Relaxed structures from a DFT study of SiH2 adsorbed on Si-terminated TiSi(210) (axes b < c < a)

They can include metastable forms and reference structures, such as a clean host or a free molecule. Learned potentials proposed many of the starting structures, and made any amorphous part.

A slab (H2Si33Ti32), relaxed in rev-vdW-DF2 with the first 36 atoms held:
67
Lattice="10.9641 0 0 -4.5495 8.8918 0 0 0 25" pbc="T T F"
Si -0.157 1.901 6
Si 4.657 3.206 6
Si -2.432 6.347 6
Si 2.382 7.652 6
Ti 2.087 3.151 6.142
Ti 6.984 4.295 6.142
Ti -0.188 7.597 6.142
Ti 4.709 8.741 6.142
Ti 1.447 0.019 6.636
Ti 6.344 1.162 6.636
Ti -0.828 4.465 6.636
Ti 4.069 5.608 6.636
Si 3.774 1.107 6.778
Si 8.588 2.413 6.778
Si 1.499 5.553 6.778
Si 6.313 6.859 6.778
Si 8.401 0.67 8.426
Si 2.251 1.975 8.426
Si 6.126 5.116 8.426
Si -0.024 6.421 8.426
Ti -0.319 1.92 8.568
Ti 4.578 3.064 8.568
Ti -2.594 6.366 8.568
Ti 2.303 7.51 8.568
Ti 7.73 3.234 9.062
Ti 1.663 4.377 9.062
Ti 5.455 7.68 9.062
Ti -0.612 8.823 9.062
Si 6.182 1.181 9.204
Si -0.907 4.322 9.204
Si 3.907 5.627 9.204
Si -3.182 8.768 9.204
Si -0.155 0.744 10.852
Si 3.72 3.885 10.852
Si -2.43 5.19 10.852
Si 1.445 8.331 10.852
Ti 8.226 0.699 11.029
Ti 2.172 1.823 11.042
Ti 5.956 5.144 11.034
Ti -0.103 6.266 11.033
Ti 5.326 1.997 11.526
Ti -0.748 3.143 11.508
Ti 3.047 6.441 11.501
Ti -3.025 7.588 11.509
Si 7.627 3.133 11.645
Si 1.517 4.348 11.621
Si 5.348 7.581 11.615
Si -0.762 8.794 11.625
Ti 3.581 3.967 13.348
Ti -0.203 0.628 13.353
Ti -2.48 5.088 13.355
Ti 1.315 8.366 13.371
Si 3.921 8.362 13.45
Si 1.312 2.733 13.523
Si 6.189 3.966 13.488
Si -0.973 7.171 13.52
Ti 2.909 0.807 13.775
Ti 0.67 5.279 13.768
Ti 5.579 6.365 13.773
Ti 7.863 1.912 13.857
Si 5.141 1.949 14.165
Si -0.928 3.195 14.182
Si 2.973 6.295 14.177
Si -3.214 7.622 14.192
Si 6.393 0.536 15.586
H 7.763 1.369 15.711
H 5.977 0.688 17.02

A slab (H2Si33Ti32), relaxed in rev-vdW-DF2 with the first 36 atoms held:
67
Lattice="10.9641 0 0 -4.5495 8.8918 0 0 0 25" pbc="T T F"
Si -0.157 1.901 6
Si 4.657 3.206 6
Si -2.432 6.347 6
Si 2.382 7.652 6
Ti 2.087 3.151 6.142
Ti 6.984 4.295 6.142
Ti -0.188 7.597 6.142
Ti 4.709 8.741 6.142
Ti 1.447 0.019 6.636
Ti 6.344 1.162 6.636
Ti -0.828 4.465 6.636
Ti 4.069 5.608 6.636
Si 3.774 1.107 6.778
Si 8.588 2.413 6.778
Si 1.499 5.553 6.778
Si 6.313 6.859 6.778
Si 8.401 0.67 8.426
Si 2.251 1.975 8.426
Si 6.126 5.116 8.426
Si -0.024 6.421 8.426
Ti -0.319 1.92 8.568
Ti 4.578 3.064 8.568
Ti -2.594 6.366 8.568
Ti 2.303 7.51 8.568
Ti 7.73 3.234 9.062
Ti 1.663 4.377 9.062
Ti 5.455 7.68 9.062
Ti -0.612 8.823 9.062
Si 6.182 1.181 9.204
Si -0.907 4.322 9.204
Si 3.907 5.627 9.204
Si -3.182 8.768 9.204
Si -0.155 0.744 10.852
Si 3.72 3.885 10.852
Si -2.43 5.19 10.852
Si 1.445 8.331 10.852
Ti 8.228 0.698 11.037
Ti 2.173 1.826 11.037
Ti 5.956 5.152 11.027
Ti -0.105 6.267 11.044
Ti 5.319 1.994 11.501
Ti -0.739 3.13 11.497
Ti 3.046 6.448 11.512
Ti -3.03 7.582 11.523
Si 7.623 3.141 11.618
Si 1.519 4.352 11.631
Si 5.34 7.583 11.645
Si -0.759 8.79 11.625
Ti -0.26 0.69 13.338
Ti 3.59 3.922 13.354
Si 6.161 3.917 13.436
Ti -2.499 5.07 13.376
Ti 1.309 8.374 13.355
Si 1.306 2.738 13.519
Si -0.965 7.189 13.525
Si 3.888 8.365 13.516
Ti 2.98 0.873 13.763
Ti 7.875 1.91 13.762
Ti 0.66 5.283 13.78
Ti 5.602 6.368 13.859
Si 5.264 1.862 14.193
Si -0.932 3.194 14.185
Si 2.958 6.283 14.195
Si -3.204 7.803 14.19
Si 7.567 5.845 15.591
H 5.978 5.934 15.739
H -3.064 6.253 16.999

A slab (H2Si33Ti32), relaxed in rev-vdW-DF2 with the first 36 atoms held:
67
Lattice="10.9641 0 0 -4.5495 8.8918 0 0 0 25" pbc="T T F"
Si -0.157 1.901 6
Si 4.657 3.206 6
Si -2.432 6.347 6
Si 2.382 7.652 6
Ti 2.087 3.151 6.142
Ti 6.984 4.295 6.142
Ti -0.188 7.597 6.142
Ti 4.709 8.741 6.142
Ti 1.447 0.019 6.636
Ti 6.344 1.162 6.636
Ti -0.828 4.465 6.636
Ti 4.069 5.608 6.636
Si 3.774 1.107 6.778
Si 8.588 2.413 6.778
Si 1.499 5.553 6.778
Si 6.313 6.859 6.778
Si 8.401 0.67 8.426
Si 2.251 1.975 8.426
Si 6.126 5.116 8.426
Si -0.024 6.421 8.426
Ti -0.319 1.92 8.568
Ti 4.578 3.064 8.568
Ti -2.594 6.366 8.568
Ti 2.303 7.51 8.568
Ti 7.73 3.234 9.062
Ti 1.663 4.377 9.062
Ti 5.455 7.68 9.062
Ti -0.612 8.823 9.062
Si 6.182 1.181 9.204
Si -0.907 4.322 9.204
Si 3.907 5.627 9.204
Si -3.182 8.768 9.204
Si -0.155 0.744 10.852
Si 3.72 3.885 10.852
Si -2.43 5.19 10.852
Si 1.445 8.331 10.852
Ti 8.23 0.702 11.022
Ti 2.174 1.819 11.039
Ti 5.955 5.15 11.036
Ti -0.1 6.268 11.035
Ti 5.312 1.999 11.505
Ti -0.757 3.135 11.525
Ti 3.045 6.442 11.503
Ti -3.023 7.582 11.504
Si 7.612 3.133 11.637
Si 1.516 4.343 11.625
Si 5.342 7.595 11.624
Si -0.758 8.792 11.624
Ti -2.523 5.113 13.342
Ti 1.312 8.37 13.35
Ti -0.217 0.63 13.432
Ti 3.592 3.935 13.351
Si 1.328 2.742 13.511
Si 6.166 3.921 13.516
Si -0.962 7.175 13.513
Si 3.887 8.372 13.476
Ti 2.943 0.83 13.77
Ti 7.864 1.923 13.848
Ti 0.705 5.31 13.768
Ti 5.597 6.354 13.753
Si 5.226 1.842 14.192
Si -0.911 3.318 14.181
Si 2.985 6.307 14.191
Si -3.195 7.614 14.175
H -0.237 0.545 15.358
Si 9.502 1.517 15.69
H -0.912 1.975 17.017
